Relaxed surfaces of Ag3PO4 (P-43n)

Miller indices refer to the conventional cell with roughly a = 6.0 Å. A slab's termination, or an adsorbate's site, needn't be the most stable one. Unless it was free, the lattice is the bulk crystal's, which may come from another functional.

A (110) slab (18 Ag, 24 O and 6 P atoms), relaxed in r2SCAN with the first 18 atoms held:
48
Lattice="6.0672 0 0 0 8.5803 0 0 0 27.2705" pbc="T T F"
Ag 1.517 6.435 11.49
Ag 4.55 6.435 11.49
O 0.894 0 12.371
O 3.928 4.29 12.371
Ag 3.034 1.073 12.563
Ag 0 3.218 12.563
P 0 0 13.635
O 5.173 1.264 13.635
O 2.14 3.026 13.635
P 3.034 4.29 13.635
O 2.14 5.554 13.635
O 5.173 7.316 13.635
Ag 0 5.363 14.708
Ag 3.034 7.508 14.708
O 0.894 0 14.899
O 3.928 4.29 14.899
Ag 1.517 2.145 15.78
Ag 4.55 2.145 15.78
Ag 3.706 2.532 7.896
O 1.158 4.505 8.193
O 4.131 0.049 8.254
Ag 3.099 5.176 8.68
Ag 0.017 7.687 8.715
O 5.496 2.94 9.228
O 5.131 5.45 9.241
P 0.137 4.31 9.316
O 2.133 7.398 9.285
P 3.121 0.012 9.416
O 2.295 1.331 9.427
Ag 0.065 1.228 10.558
Ag 2.978 3.114 10.653
O 0.832 4.398 10.714
O 3.896 8.471 10.764
O 0.862 4.181 16.507
O 3.865 0.108 16.557
Ag 6.011 7.404 16.617
Ag 3.098 5.518 16.712
O 5.329 5.621 17.843
P 0.087 4.302 17.855
P 3.171 0.02 17.954
O 2.097 1.159 18.03
O 5.167 3.108 17.985
O 2.463 7.23 18.042
Ag 0.065 0.886 18.59
Ag 3.05 3.397 18.556
O 1.097 4.339 19.017
O 4.192 0.215 19.078
Ag 0.673 6.822 19.374

A (100) slab (24 Ag, 32 O and 8 P atoms), relaxed in r2SCAN with the first 22 atoms held:
64
Lattice="6.0672 0 0 0 12.1344 0 0 0 26.5344" pbc="T T F"
Ag 1.517 0 11.75
Ag 4.55 0 11.75
P 3.034 3.034 11.75
Ag 1.517 6.067 11.75
Ag 4.55 6.067 11.75
P 3.034 9.101 11.75
O 3.928 2.14 12.644
O 2.14 3.928 12.644
O 3.928 8.207 12.644
O 2.14 9.995 12.644
Ag 0 3.034 13.267
Ag 0 9.101 13.267
O 0.894 0.894 13.89
O 5.173 5.173 13.89
O 0.894 6.961 13.89
O 5.173 11.241 13.89
P 0 0 14.784
Ag 3.034 1.517 14.784
Ag 3.034 4.55 14.784
P 0 6.067 14.784
Ag 3.034 7.584 14.784
Ag 3.034 10.618 14.784
Ag 0 9.101 7.676
O 0.746 7.125 7.834
O 5.322 11.077 7.834
O 1.092 0.77 7.919
O 4.975 5.297 7.919
P 5.942 6.157 8.717
Ag 2.937 7.609 8.742
Ag 3.13 10.593 8.742
P 0.125 12.045 8.717
Ag 3.069 1.204 8.82
Ag 2.998 4.863 8.82
O 5.179 0.792 9.531
O 0.889 5.276 9.531
O 5.102 7.053 9.702
O 0.965 11.148 9.702
Ag 0 3.034 10.278
Ag 0 9.101 10.484
O 2.108 2.162 10.861
O 3.959 3.905 10.861
O 2.136 8.202 10.859
O 3.931 9.999 10.859
O 5.188 0.947 15.672
O 0.879 5.121 15.672
O 5.183 6.952 15.68
O 0.885 11.25 15.68
Ag 0 3.034 16.038
Ag 0 9.101 16.711
O 2.078 8.251 16.862
O 3.989 9.95 16.862
O 2.27 2 16.998
O 3.797 4.067 16.998
Ag 1.428 6.112 17.714
Ag 4.208 6.15 17.75
Ag 1.859 12.051 17.75
Ag 4.639 12.09 17.714
P 3.034 9.101 17.801
P 3.034 3.034 17.887
O 3.865 8.112 18.623
O 2.202 10.089 18.623
O 4.083 2.263 18.736
O 1.984 3.805 18.736
Ag 0 3.034 18.835

A (211) slab (30 Ag, 40 O and 10 P atoms), relaxed in r2SCAN with the first 32 atoms held:
80
Lattice="8.5803 0 0 0 10.5087 0 0 0 26.4973" pbc="T T F"
Ag 5.363 0.876 11.026
Ag 3.218 6.13 11.026
O 0 1.235 11.867
O 0 6.49 11.867
O 3.026 2.987 12.154
O 5.554 2.987 12.154
O 3.026 8.241 12.154
O 5.554 8.241 12.154
Ag 1.073 4.379 12.265
Ag 7.508 9.633 12.265
Ag 2.145 0.876 12.884
P 4.29 3.503 12.884
O 4.29 5.051 12.884
Ag 6.435 6.13 12.884
P 4.29 8.757 12.884
O 4.29 10.306 12.884
Ag 7.508 2.627 13.503
Ag 1.073 7.882 13.503
O 4.29 2.987 14.343
O 4.29 8.241 14.343
O 1.264 4.738 14.631
O 7.316 4.738 14.631
O 1.264 9.993 14.631
O 7.316 9.993 14.631
Ag 5.363 0.876 14.741
Ag 3.218 6.13 14.741
P 0 0 15.361
O 0 1.548 15.361
Ag 2.145 2.627 15.361
P 0 5.254 15.361
O 0 6.803 15.361
Ag 6.435 7.882 15.361
O 5.193 4.241 7.216
O 3.388 9.496 7.216
O 2.753 4.969 7.497
O 5.827 10.224 7.497
Ag 7.169 5.124 7.828
Ag 1.411 10.378 7.828
O 3.925 1.303 8.025
P 4.182 5.092 8.048
O 4.655 6.557 8.025
P 4.399 10.346 8.048
Ag 6.037 2.493 8.238
Ag 2.544 7.747 8.238
Ag 1.284 4.195 8.812
Ag 7.296 9.449 8.812
O 4.207 4.587 9.544
O 4.373 9.842 9.544
O 1.17 1.17 9.637
O 7.41 6.424 9.637
O 7.236 1.348 9.714
O 1.345 6.603 9.714
Ag 3.308 2.407 9.873
Ag 5.272 7.661 9.873
P 8.549 1.76 10.403
O 0.074 3.319 10.401
P 0.031 7.014 10.403
O 8.506 8.573 10.401
Ag 6.369 4.417 10.504
Ag 2.212 9.671 10.504
Ag 5.396 4.266 16.01
Ag 3.185 9.521 16.01
O 3.777 1.249 16.425
O 4.804 6.503 16.425
O 0.049 4.716 16.83
O 8.531 9.971 16.83
Ag 7.09 2.197 16.897
Ag 1.491 7.452 16.897
Ag 2.257 4.504 17.546
Ag 6.323 9.759 17.546
O 4.121 3.403 17.7
O 4.459 8.658 17.7
P 4.137 1.853 17.83
P 4.444 7.108 17.83
Ag 1.539 0.327 17.99
Ag 7.041 5.582 17.99
O 5.581 1.435 18.218
O 2.999 6.689 18.218
O 3.112 1.376 18.858
O 5.468 6.63 18.858

A (110) slab (30 Ag, 40 O and 10 P atoms), relaxed in r2SCAN with the first 26 atoms held:
80
Lattice="6.0672 0 0 0 8.5803 0 0 0 35.8509" pbc="T T F"
Ag 0 5.363 14.708
Ag 3.034 7.508 14.708
O 0.894 0 14.899
O 3.928 4.29 14.899
Ag 1.517 2.145 15.78
Ag 4.55 2.145 15.78
O 3.928 0 16.661
O 0.894 4.29 16.661
Ag 3.034 5.363 16.853
Ag 0 7.508 16.853
P 3.034 0 17.925
O 2.14 1.264 17.925
O 5.173 3.026 17.925
P 0 4.29 17.925
O 5.173 5.554 17.925
O 2.14 7.316 17.925
Ag 0 1.073 18.998
Ag 3.034 3.218 18.998
O 3.928 0 19.19
O 0.894 4.29 19.19
Ag 1.517 6.435 20.071
Ag 4.55 6.435 20.071
O 0.894 0 20.951
O 3.928 4.29 20.951
Ag 3.034 1.073 21.143
Ag 0 3.218 21.143
Ag 3.675 2.543 7.969
O 4.163 0.152 8.325
O 1.271 4.324 8.255
Ag 3.158 5.169 8.716
Ag 0.033 7.736 8.724
O 5.235 5.467 9.076
O 2.164 7.38 9.176
O 5.473 2.965 9.334
P 0.176 4.306 9.324
P 3.118 8.568 9.447
O 2.273 1.288 9.55
Ag 6.054 1.256 10.616
Ag 2.907 3.056 10.726
O 0.814 4.494 10.747
O 3.863 8.346 10.804
Ag 1.097 6.564 11.444
Ag 4.16 6.289 11.467
O 0.829 0.006 12.37
O 3.863 4.28 12.376
Ag 6.044 3.283 12.621
Ag 3.014 0.98 12.676
O 5.151 1.284 13.668
O 2.106 3.018 13.669
P 2.982 4.297 13.675
O 2.101 5.561 13.683
O 5.133 7.318 13.688
P 6.021 8.578 13.668
P 6.016 0.007 22.175
O 5.135 1.271 22.168
O 2.099 3.027 22.162
P 2.987 4.288 22.183
O 2.117 5.574 22.183
O 5.139 7.308 22.182
Ag 6.048 5.27 23.175
Ag 3.011 7.573 23.23
O 3.862 4.296 23.481
O 0.829 8.571 23.475
Ag 1.126 1.998 24.384
Ag 4.13 2.274 24.406
O 0.829 4.056 25.046
O 3.848 0.204 25.104
Ag 5.941 7.346 25.124
Ag 3.02 5.546 25.235
O 5.306 5.578 26.301
P 0.084 4.278 26.404
P 3.21 0.016 26.527
O 2.439 7.255 26.517
O 5.197 3.09 26.675
O 2.201 1.177 26.775
Ag 0.125 0.879 27.135
Ag 3.067 3.446 27.127
O 1.129 4.442 27.526
O 4.305 0.034 27.596
Ag 0.641 6.833 27.881
